Relaxed structures from a DFT study of CH3CNC(CH3)NC(CH2)CH2 adsorbed on Ni-terminated δ-Ni2Si(100) (axes b < a < c)

They can include metastable forms and reference structures, such as a clean host or a free molecule. Learned potentials proposed many of the starting structures, and made any amorphous part.

A slab (C7H10N2Ni48Si24), relaxed in rev-vdW-DF2 with the first 32 atoms held:
91
Lattice="10.2355 0 0 -0.551 10.2207 0 0 0 25" pbc="T T F"
Ni 0.311 1.679 6
Ni 7.85 4.234 6
Ni 5.154 6.789 6
Ni 2.457 9.344 6
Ni 4.737 0.949 6.646
Ni 2.041 3.504 6.646
Ni 9.58 6.059 6.646
Ni 6.883 8.614 6.646
Si 9.008 0.055 6.872
Si 6.311 2.61 6.872
Si 3.615 5.165 6.872
Si 0.918 7.72 6.872
Si 2.542 1.332 7.232
Si -0.155 3.887 7.232
Si 7.384 6.443 7.232
Si 4.687 8.998 7.232
Ni 8.507 2.226 7.459
Ni 5.81 4.782 7.459
Ni 3.114 7.337 7.459
Ni 0.417 9.892 7.459
Ni 6.777 0.401 8.104
Ni 4.081 2.956 8.104
Ni 1.384 5.511 8.104
Ni 8.923 8.067 8.104
Ni 0.762 2.154 8.508
Ni 8.3 4.709 8.508
Ni 5.604 7.264 8.508
Ni 2.907 9.819 8.508
Ni 9.268 0.329 9.154
Ni 6.571 2.884 9.154
Ni 3.874 5.439 9.154
Ni 1.178 7.994 9.154
Si 2.306 3.77 9.338
Si 9.841 6.32 9.333
Si 7.123 8.875 9.269
Si 4.978 1.225 9.382
Si 8.737 2.482 9.773
Si 6.04 5.02 9.791
Si 3.339 7.588 9.796
Si 0.662 10.136 9.759
Ni 0.09 4.136 9.925
Ni 7.627 6.689 9.909
Ni 4.908 9.242 9.935
Ni 2.782 1.583 9.959
Ni 7.106 0.894 10.531
Ni 1.817 5.946 10.531
Ni 4.507 3.388 10.569
Ni 9.404 8.471 10.571
Ni 0.389 1.723 11.027
Ni 7.909 4.294 11.026
Ni 5.189 6.811 11.052
Ni 2.451 9.422 11.09
Ni 6.86 8.566 11.48
Ni 2.064 3.491 11.57
Ni 9.55 6.044 11.576
Si 8.946 0.043 11.711
Ni 4.741 0.909 11.66
Ni 8.509 2.236 12.191
Ni 5.817 4.728 12.223
Ni 3.101 7.341 12.224
Si 0.856 7.635 12.169
Si 2.466 1.278 12.314
Si 6.274 2.507 12.299
Si -0.128 3.878 12.259
Si 3.593 5.133 12.261
Si 7.357 6.424 12.254
Si 4.736 8.993 12.282
Ni 0.292 9.834 12.33
Ni 1.38 5.492 12.879
Ni 7.038 0.325 12.984
Ni 4.059 2.935 12.965
Ni 8.816 8.047 12.978
N 0.472 0.014 14.167
N 2.244 1.419 14.192
C 3.24 2.284 14.489
C 8.261 0.219 14.63
C 8.93 9.611 14.587
C 1.192 0.844 14.883
H 8.474 1.26 14.908
C 8.992 8.257 14.986
H -0.272 7.826 15.238
H 6.946 9.989 15.284
H 8.123 7.835 15.496
C 3.615 2.658 15.889
H 4.525 3.268 15.881
C 0.858 1.204 16.297
H 0.633 2.28 16.373
H 2.814 3.246 16.369
H 3.793 1.76 16.506
H -0.019 0.637 16.631
H 1.696 0.988 16.972

A slab (C7H10N2Ni48Si24), relaxed in rev-vdW-DF2 with the first 32 atoms held:
91
Lattice="10.2355 0 0 -0.551 10.2207 0 0 0 25" pbc="T T F"
Ni 0.311 1.679 6
Ni 7.85 4.234 6
Ni 5.154 6.789 6
Ni 2.457 9.344 6
Ni 4.737 0.949 6.646
Ni 2.041 3.504 6.646
Ni 9.58 6.059 6.646
Ni 6.883 8.614 6.646
Si 9.008 0.055 6.872
Si 6.311 2.61 6.872
Si 3.615 5.165 6.872
Si 0.918 7.72 6.872
Si 2.542 1.332 7.232
Si -0.155 3.887 7.232
Si 7.384 6.443 7.232
Si 4.687 8.998 7.232
Ni 8.507 2.226 7.459
Ni 5.81 4.782 7.459
Ni 3.114 7.337 7.459
Ni 0.417 9.892 7.459
Ni 6.777 0.401 8.104
Ni 4.081 2.956 8.104
Ni 1.384 5.511 8.104
Ni 8.923 8.067 8.104
Ni 0.762 2.154 8.508
Ni 8.3 4.709 8.508
Ni 5.604 7.264 8.508
Ni 2.907 9.819 8.508
Ni 9.268 0.329 9.154
Ni 6.571 2.884 9.154
Ni 3.874 5.439 9.154
Ni 1.178 7.994 9.154
Si 4.999 1.21 9.333
Si 2.281 3.765 9.269
Si 7.148 8.88 9.335
Si 9.82 6.335 9.384
Si 8.732 2.478 9.796
Si 6.055 5.027 9.759
Si 3.343 7.592 9.773
Si 0.647 10.13 9.791
Ni 2.785 1.579 9.909
Ni 0.065 4.132 9.936
Ni 4.933 9.247 9.924
Ni 7.624 6.693 9.961
Ni 7.21 0.837 10.53
Ni 1.711 6.005 10.531
Ni 4.562 3.361 10.572
Ni 9.35 8.497 10.567
Ni 5.23 6.833 11.029
Ni 2.516 9.406 11.025
Ni 0.346 1.701 11.052
Ni 7.841 4.312 11.089
Ni 2.017 3.456 11.48
Ni 4.708 0.935 11.577
Ni 6.905 8.602 11.567
Si 3.552 5.155 11.711
Ni 9.58 6.02 11.663
Si 8.988 0.028 12.247
Ni 8.493 2.233 12.224
Si 6.247 2.525 12.171
Ni 3.112 7.348 12.19
Ni 0.425 9.837 12.221
Si 2.514 1.314 12.254
Si -0.107 3.884 12.283
Ni 5.685 4.725 12.334
Si 7.31 6.385 12.318
Si 0.874 7.616 12.306
Si 4.711 8.989 12.258
Ni 6.773 0.381 12.877
Ni 3.972 2.938 12.979
Ni 1.641 5.435 12.983
Ni 8.891 8.056 12.961
N 5.305 5.133 14.168
N 7.064 6.554 14.194
C 8.023 7.464 14.481
C 4.081 4.504 14.587
C 2.856 5.325 14.632
C 6.006 5.984 14.879
H 3.062 6.366 14.915
C 4.15 3.15 14.985
H 5.125 2.725 15.236
H 2.093 4.867 15.282
H 3.285 2.723 15.496
H 9.17 8.636 15.847
C 8.305 7.963 15.863
C 5.649 6.358 16.284
H 5.357 7.419 16.334
H 7.443 8.523 16.266
H 4.807 5.747 16.631
H 8.52 7.129 16.553
H 6.498 6.21 16.963

A slab (C7H10N2Ni48Si24), relaxed in rev-vdW-DF2 with the first 32 atoms held:
91
Lattice="10.2355 0 0 -0.551 10.2207 0 0 0 25" pbc="T T F"
Ni 0.311 1.679 6
Ni 7.85 4.234 6
Ni 5.154 6.789 6
Ni 2.457 9.344 6
Ni 4.737 0.949 6.646
Ni 2.041 3.504 6.646
Ni 9.58 6.059 6.646
Ni 6.883 8.614 6.646
Si 9.008 0.055 6.872
Si 6.311 2.61 6.872
Si 3.615 5.165 6.872
Si 0.918 7.72 6.872
Si 2.542 1.332 7.232
Si -0.155 3.887 7.232
Si 7.384 6.443 7.232
Si 4.687 8.998 7.232
Ni 8.507 2.226 7.459
Ni 5.81 4.782 7.459
Ni 3.114 7.337 7.459
Ni 0.417 9.892 7.459
Ni 6.777 0.401 8.104
Ni 4.081 2.956 8.104
Ni 1.384 5.511 8.104
Ni 8.923 8.067 8.104
Ni 0.762 2.154 8.508
Ni 8.3 4.709 8.508
Ni 5.604 7.264 8.508
Ni 2.907 9.819 8.508
Ni 9.268 0.329 9.154
Ni 6.571 2.884 9.154
Ni 3.874 5.439 9.154
Ni 1.178 7.994 9.154
Si 9.834 6.315 9.233
Si 4.992 1.22 9.345
Si 2.293 3.772 9.382
Si 7.136 8.892 9.358
Si 8.741 2.465 9.78
Si 6.035 5.027 9.775
Si 3.356 7.586 9.778
Si 0.643 10.141 9.779
Ni 2.775 1.577 9.946
Ni 0.081 4.131 9.924
Ni 7.626 6.698 9.893
Ni 4.928 9.254 9.949
Ni 4.452 3.424 10.527
Ni 7.23 0.843 10.561
Ni 1.851 5.93 10.584
Ni 9.326 8.501 10.563
Ni 0.348 1.73 11.042
Ni 7.883 4.263 11.045
Ni 5.224 6.846 11.017
Ni 2.504 9.404 11.04
Ni 9.607 6.043 11.433
Ni 4.745 0.911 11.583
Ni 6.878 8.581 11.615
Ni 1.95 3.508 11.653
Si 6.238 2.575 12.038
Si 0.943 7.738 11.977
Ni 5.758 4.773 12.217
Si 7.384 6.382 12.184
Ni 3.174 7.341 12.216
Ni 0.396 9.891 12.225
Si 8.415 10.112 12.194
Si 2.529 1.338 12.283
Ni 8.499 2.169 12.279
Si 9.989 3.918 12.317
Si 3.521 5.091 12.292
Si 4.726 9.02 12.309
Ni 4.073 2.918 12.873
Ni 6.832 0.455 13.035
Ni 1.342 5.685 12.965
Ni 9.007 7.802 12.977
N 9.595 4.245 14.126
N 8.293 2.4 14.193
C 7.538 1.339 14.523
C -0.034 5.499 14.556
C 9.336 6.699 14.644
C 8.803 3.465 14.858
C 1.309 5.441 14.976
H 8.333 6.458 15.025
H 1.766 4.468 15.171
H 9.817 7.478 15.258
H 1.743 6.304 15.484
C 7.454 0.805 15.924
H 6.462 10.022 15.92
C 8.42 3.822 16.26
H 7.33 3.97 16.319
H 8.45 0.757 16.399
H 6.809 1.452 16.544
H 8.922 4.744 16.576
H 8.686 3.018 16.958

A slab (C7H10N2Ni48Si24), relaxed in rev-vdW-DF2 with the first 32 atoms held:
91
Lattice="10.2355 0 0 -0.551 10.2207 0 0 0 25" pbc="T T F"
Ni 0.311 1.679 6
Ni 7.85 4.234 6
Ni 5.154 6.789 6
Ni 2.457 9.344 6
Ni 4.737 0.949 6.646
Ni 2.041 3.504 6.646
Ni 9.58 6.059 6.646
Ni 6.883 8.614 6.646
Si 9.008 0.055 6.872
Si 6.311 2.61 6.872
Si 3.615 5.165 6.872
Si 0.918 7.72 6.872
Si 2.542 1.332 7.232
Si -0.155 3.887 7.232
Si 7.384 6.443 7.232
Si 4.687 8.998 7.232
Ni 8.507 2.226 7.459
Ni 5.81 4.782 7.459
Ni 3.114 7.337 7.459
Ni 0.417 9.892 7.459
Ni 6.777 0.401 8.104
Ni 4.081 2.956 8.104
Ni 1.384 5.511 8.104
Ni 8.923 8.067 8.104
Ni 0.762 2.154 8.508
Ni 8.3 4.709 8.508
Ni 5.604 7.264 8.508
Ni 2.907 9.819 8.508
Ni 9.268 0.329 9.154
Ni 6.571 2.884 9.154
Ni 3.874 5.439 9.154
Ni 1.178 7.994 9.154
Si 4.984 1.235 9.349
Si 9.843 6.324 9.31
Si 7.135 8.874 9.287
Si 2.306 3.773 9.364
Si 0.666 10.151 9.707
Si 8.74 2.478 9.775
Si 6.037 5.028 9.782
Si 3.344 7.598 9.813
Ni 0.084 4.128 9.911
Ni 7.638 6.701 9.935
Ni 4.927 9.266 9.905
Ni 2.771 1.571 9.961
Ni 4.462 3.387 10.52
Ni 1.819 5.941 10.52
Ni 7.168 0.925 10.612
Ni 9.463 8.521 10.61
Ni 0.339 1.641 11.019
Ni 7.872 4.236 11.064
Ni 5.228 6.859 11.057
Ni 2.308 9.376 11.139
Ni 9.56 6.052 11.524
Ni 6.9 8.604 11.507
Ni 4.694 0.878 11.581
Ni 1.984 3.453 11.596
Si 8.995 0.028 11.819
Si 6.235 2.521 12.211
Si -0.193 3.888 12.216
Ni 5.716 4.714 12.168
Ni 3.115 7.289 12.223
Si 0.896 7.703 12.204
Si 4.684 8.976 12.222
Si 2.48 1.278 12.301
Si 3.5 5.059 12.326
Si 7.31 6.34 12.276
Ni 8.524 2.195 12.443
Ni 0.263 9.92 12.745
Ni 4.031 2.875 12.881
Ni 1.32 5.503 12.872
Ni 6.749 0.365 13.014
Ni 8.95 7.962 12.951
C 7.835 6.715 14.093
C 8.993 2.065 14.417
N 7.816 8.019 14.46
C 9.017 0.629 14.626
H 8.544 4.738 14.563
N 7.77 0.053 14.702
H 9.945 2.553 14.656
C -0.494 10.168 14.701
H 8.129 2.552 14.884
C 6.988 8.935 14.886
H 0.864 0.597 15.064
C 8.319 5.682 15.071
H 5.316 7.613 15.198
H -0.493 9.189 15.187
H 9.216 6.027 15.612
C 5.752 8.524 15.635
H 5.015 9.336 15.621
H 7.522 5.494 15.813
H 6.016 8.311 16.685

A slab (C7H10N2Ni48Si24), relaxed in rev-vdW-DF2 with the first 32 atoms held:
91
Lattice="10.2355 0 0 -0.551 10.2207 0 0 0 25" pbc="T T F"
Ni 0.311 1.679 6
Ni 7.85 4.234 6
Ni 5.154 6.789 6
Ni 2.457 9.344 6
Ni 4.737 0.949 6.646
Ni 2.041 3.504 6.646
Ni 9.58 6.059 6.646
Ni 6.883 8.614 6.646
Si 9.008 0.055 6.872
Si 6.311 2.61 6.872
Si 3.615 5.165 6.872
Si 0.918 7.72 6.872
Si 2.542 1.332 7.232
Si -0.155 3.887 7.232
Si 7.384 6.443 7.232
Si 4.687 8.998 7.232
Ni 8.507 2.226 7.459
Ni 5.81 4.782 7.459
Ni 3.114 7.337 7.459
Ni 0.417 9.892 7.459
Ni 6.777 0.401 8.104
Ni 4.081 2.956 8.104
Ni 1.384 5.511 8.104
Ni 8.923 8.067 8.104
Ni 0.762 2.154 8.508
Ni 8.3 4.709 8.508
Ni 5.604 7.264 8.508
Ni 2.907 9.819 8.508
Ni 9.268 0.329 9.154
Ni 6.571 2.884 9.154
Ni 3.874 5.439 9.154
Ni 1.178 7.994 9.154
Si 2.304 3.767 9.339
Si 9.826 6.322 9.271
Si 5 1.221 9.367
Si 7.13 8.892 9.367
Si 3.368 7.609 9.713
Si 8.744 2.474 9.757
Si 6.042 5.031 9.806
Si 0.644 10.151 9.78
Ni 2.776 1.575 9.946
Ni 0.097 4.146 9.913
Ni 7.607 6.682 9.935
Ni 4.936 9.259 9.959
Ni 4.496 3.396 10.522
Ni 9.286 8.52 10.536
Ni 7.238 0.895 10.57
Ni 1.901 5.971 10.571
Ni 0.303 1.773 11.05
Ni 2.512 9.326 11.044
Ni 7.931 4.21 11.058
Ni 5.025 6.831 11.111
Ni 9.589 6.03 11.489
Ni 4.694 0.918 11.599
Ni 2.013 3.493 11.579
Ni 6.853 8.499 11.608
Si 0.896 7.721 11.842
Si 6.242 2.524 12.241
Ni 5.818 4.752 12.198
Si 3.585 5.141 12.17
Ni 0.387 9.914 12.166
Si 8.357 10.117 12.215
Si 2.517 1.343 12.29
Si -0.175 3.886 12.296
Si 7.439 6.381 12.278
Si 4.637 8.945 12.288
Ni 8.466 2.102 12.423
Ni 2.996 7.363 12.65
Ni 6.7 0.29 12.89
Ni 4.054 2.953 12.879
Ni 1.377 5.513 12.876
Ni 9.038 8.012 12.963
N 9.599 3.75 14.131
C 8.85 2.633 14.163
N 0.577 5.593 14.566
C 2.144 7.408 14.594
C 0.773 6.961 14.784
H 2.294 8.468 14.832
C -0.345 7.841 14.864
C 9.892 4.768 15.02
H 2.89 6.743 15.051
H -0.106 8.861 15.177
H 8.09 0.962 15.254
H 8.967 7.437 15.296
C 8.398 2 15.44
H 7.517 2.535 15.838
H 8.081 5.08 16.126
H 9.186 2.011 16.212
C 9.161 4.954 16.311
H 9.539 5.842 16.83
H 9.285 4.084 16.97
